Relaxed structures: R-3m Bi2Te3(0001) on F-43m SiGe(110)

5 cells of Bi2Te3(0001) on 4 of SiGe(110), with [10-10] along [1-10]; the film is strained by +2.8% and +0.7% in the plane and −2.1% along its normal. The learned potential PET-MAD placed the film on the substrate, for up to three pairs of terminations. DFT then relaxed up to 6 Å on each side of the interface, with the rest of the substrate held and the rest of the film rigid, and the same atoms of each slab alone.

The interface (30 Bi, 48 Ge, 8 H, 48 Si and 45 Te atoms), relaxed in r2SCAN+rVV10:
179
Lattice="-7.8213 0 0 -3.9106 -11.061 0 0 0 67.2" pbc="T T F"
H -7.808 -10.541 6.949
H -3.897 -10.541 6.949
H -9.77 -7.421 6.919
H -5.859 -7.421 6.919
H -7.808 -5.011 6.949
H -3.897 -5.011 6.949
H -5.859 -1.89 6.919
H -1.949 -1.89 6.919
Si -7.814 -9.662 8.156
Si -3.903 -9.662 8.156
Ge -9.769 -8.313 8.171
Ge -5.858 -8.313 8.171
Si -7.814 -4.132 8.156
Si -3.903 -4.132 8.156
Ge -5.858 -2.783 8.171
Ge -1.948 -2.783 8.171
Ge -11.725 -11.059 10.091
Ge -7.814 -11.059 10.091
Si -9.771 -6.908 10.09
Si -5.86 -6.908 10.09
Ge -7.814 -5.528 10.091
Ge -3.903 -5.528 10.091
Si -5.86 -1.377 10.09
Si -1.95 -1.377 10.09
Si -7.819 -9.677 12.044
Si -3.908 -9.677 12.044
Ge -9.773 -8.294 12.046
Ge -5.862 -8.294 12.046
Si -7.819 -4.147 12.044
Si -3.908 -4.147 12.044
Ge -5.862 -2.764 12.046
Ge -1.952 -2.764 12.046
Si -9.777 -6.913 14
Si -5.866 -6.913 14
Ge -7.821 -5.53 14
Ge -3.911 -5.53 14
Si -5.866 -1.383 14
Si -1.955 -1.383 14
Ge -3.911 0 14
Ge 0 0 14
Si -7.821 -9.678 15.955
Si -3.911 -9.678 15.955
Ge -9.777 -8.296 15.955
Ge -5.866 -8.296 15.955
Si -7.821 -4.148 15.955
Si -3.911 -4.148 15.955
Ge -5.866 -2.765 15.955
Ge -1.955 -2.765 15.955
Si -9.777 -6.913 17.91
Si -5.866 -6.913 17.91
Ge -7.821 -5.53 17.91
Ge -3.911 -5.53 17.91
Si -5.866 -1.383 17.91
Si -1.955 -1.383 17.91
Ge -3.911 0 17.91
Ge 0 0 17.91
Si -7.821 -9.678 19.866
Si -3.911 -9.678 19.866
Ge -9.777 -8.296 19.866
Ge -5.866 -8.296 19.866
Si -7.821 -4.148 19.866
Si -3.911 -4.148 19.866
Ge -5.866 -2.765 19.866
Ge -1.955 -2.765 19.866
Si -9.777 -6.913 21.821
Si -5.866 -6.913 21.821
Ge -7.821 -5.53 21.821
Ge -3.911 -5.53 21.821
Si -5.866 -1.383 21.821
Si -1.955 -1.383 21.821
Ge -3.911 0 21.821
Ge 0 0 21.821
Si -7.821 -9.678 23.776
Si -3.911 -9.678 23.776
Ge -9.777 -8.296 23.776
Ge -5.866 -8.296 23.776
Si -7.821 -4.148 23.776
Si -3.911 -4.148 23.776
Ge -5.866 -2.765 23.776
Ge -1.955 -2.765 23.776
Ge -7.827 -11.034 25.74
Si -9.771 -6.943 25.748
Ge -7.797 -5.586 25.676
Ge -3.911 -5.555 25.732
Si -1.958 -1.324 25.661
Ge -3.913 -11.014 25.787
Si -5.847 -6.954 25.769
Si -5.87 -1.36 25.765
Si -7.821 -4.132 27.537
Ge -1.948 -2.789 27.492
Si -3.9 -4.128 27.648
Si -7.78 -9.722 27.748
Ge -9.754 -8.351 27.705
Ge -5.86 -2.771 27.72
Si -3.929 -9.656 27.819
Ge -5.902 -8.257 27.815
Ge -7.983 -5.421 29.505
Si -1.821 -1.561 29.477
Si -9.847 -6.879 29.56
Ge -3.927 -5.446 29.629
Si -5.94 -6.692 29.695
Si -5.732 -1.442 29.745
Ge -7.762 -0.133 29.719
Ge -3.762 -0.106 29.664
Te -8.893 -3.45 31.126
Te -9.831 -8.05 31.798
Te -5.251 -2.24 32.147
Bi -7.506 -10.082 32.181
Te -5.804 -7.34 32.158
Bi -3.861 -4.82 32.299
Te -0.725 -0.131 32.329
Bi -8.151 -6.226 33.899
Bi -7.871 -2.928 34.192
Bi -3.785 -9.165 34.451
Te -6.316 -9.133 35.917
Te -6.215 -4.767 35.855
Te -2.415 -2.492 35.904
Te -6.315 -0.283 35.879
Te -2.484 -6.794 36
Bi -8.919 -9.12 37.928
Bi -5.009 -6.907 37.928
Bi -8.919 -4.695 37.928
Bi -5.009 -2.483 37.928
Bi -1.098 -0.271 37.928
Te -3.693 -9.123 39.609
Te -7.603 -6.91 39.609
Te -3.692 -4.698 39.609
Te -7.603 -2.486 39.609
Te -3.692 -0.274 39.609
Te -6.342 -9.119 42.559
Te -10.253 -6.907 42.559
Te -6.342 -4.695 42.559
Te -2.432 -2.483 42.559
Te -6.342 -0.271 42.559
Bi -8.937 -9.117 44.238
Bi -5.026 -6.905 44.238
Bi -8.937 -4.693 44.238
Bi -5.026 -2.481 44.238
Bi -1.116 -0.269 44.238
Te -3.712 -9.121 46.236
Te -7.623 -6.909 46.236
Te -3.712 -4.697 46.236
Te -7.623 -2.485 46.236
Te -3.712 -0.273 46.236
Bi -6.312 -9.12 48.235
Bi -10.223 -6.907 48.235
Bi -6.312 -4.695 48.235
Bi -2.402 -2.483 48.235
Bi -6.312 -0.271 48.235
Te -8.907 -9.123 49.915
Te -4.996 -6.91 49.915
Te -8.907 -4.698 49.915
Te -4.996 -2.486 49.915
Te -1.085 -0.274 49.915
Te -3.735 -9.119 52.865
Te -7.646 -6.907 52.865
Te -3.735 -4.695 52.865
Te -7.646 -2.483 52.865
Te -3.735 -0.271 52.865
Bi -6.33 -9.117 54.544
Bi -10.24 -6.905 54.544
Bi -6.33 -4.693 54.544
Bi -2.419 -2.481 54.544
Bi -6.33 -0.269 54.544
Te -8.906 -9.118 56.545
Te -4.996 -6.906 56.545
Te -8.906 -4.694 56.545
Te -4.996 -2.481 56.545
Te -1.085 -0.269 56.545
Bi -3.671 -9.116 58.579
Bi -7.582 -6.904 58.579
Bi -3.671 -4.692 58.579
Bi -7.582 -2.48 58.579
Bi -3.671 -0.268 58.579
Te -6.261 -9.119 60.248
Te -10.172 -6.907 60.248
Te -6.261 -4.695 60.248
Te -2.35 -2.482 60.248
Te -6.261 -0.27 60.248

The strained slab of R-3m Bi2Te3(0001) alone (30 Bi and 45 Te atoms), relaxed in r2SCAN+rVV10:
75
Lattice="-7.8213 0 0 -3.9106 -11.061 0 0 0 43.2" pbc="T T F"
Te -8.931 -9.125 7.601
Te -5.021 -6.913 7.601
Te -8.931 -4.701 7.601
Te -5.02 -2.489 7.601
Te -1.11 -0.277 7.601
Bi -3.706 -9.123 9.267
Bi -7.617 -6.911 9.267
Bi -3.706 -4.699 9.267
Bi -7.617 -2.487 9.267
Bi -3.706 -0.274 9.267
Te -6.291 -9.125 11.279
Te -10.202 -6.913 11.279
Te -6.291 -4.701 11.278
Te -2.381 -2.489 11.279
Te -6.291 -0.277 11.278
Bi -8.875 -9.123 13.29
Bi -4.965 -6.91 13.29
Bi -8.875 -4.698 13.29
Bi -4.965 -2.486 13.29
Bi -1.054 -0.274 13.29
Te -3.648 -9.126 14.97
Te -7.559 -6.913 14.97
Te -3.648 -4.701 14.97
Te -7.559 -2.489 14.97
Te -3.648 -0.277 14.97
Te -6.298 -9.122 17.921
Te -10.209 -6.91 17.921
Te -6.298 -4.698 17.921
Te -2.387 -2.486 17.921
Te -6.298 -0.274 17.921
Bi -8.893 -9.12 19.599
Bi -4.982 -6.908 19.599
Bi -8.893 -4.696 19.599
Bi -4.982 -2.484 19.599
Bi -1.071 -0.272 19.599
Te -3.668 -9.124 21.598
Te -7.579 -6.912 21.598
Te -3.668 -4.7 21.598
Te -7.579 -2.488 21.598
Te -3.668 -0.276 21.598
Bi -6.268 -9.123 23.597
Bi -10.179 -6.91 23.597
Bi -6.268 -4.698 23.597
Bi -2.357 -2.486 23.597
Bi -6.268 -0.274 23.597
Te -8.863 -9.126 25.277
Te -4.952 -6.913 25.277
Te -8.862 -4.701 25.277
Te -4.952 -2.489 25.277
Te -1.041 -0.277 25.277
Te -3.691 -9.122 28.227
Te -7.601 -6.91 28.227
Te -3.691 -4.698 28.227
Te -7.601 -2.486 28.227
Te -3.691 -0.274 28.227
Bi -6.286 -9.12 29.906
Bi -10.196 -6.908 29.906
Bi -6.286 -4.696 29.906
Bi -2.375 -2.484 29.906
Bi -6.286 -0.272 29.906
Te -8.862 -9.121 31.907
Te -4.951 -6.909 31.907
Te -8.862 -4.697 31.907
Te -4.951 -2.484 31.907
Te -1.041 -0.272 31.907
Bi -3.627 -9.119 33.941
Bi -7.538 -6.907 33.941
Bi -3.627 -4.695 33.941
Bi -7.538 -2.483 33.941
Bi -3.627 -0.271 33.941
Te -6.217 -9.122 35.61
Te -10.127 -6.91 35.61
Te -6.217 -4.698 35.61
Te -2.306 -2.486 35.61
Te -6.217 -0.273 35.61
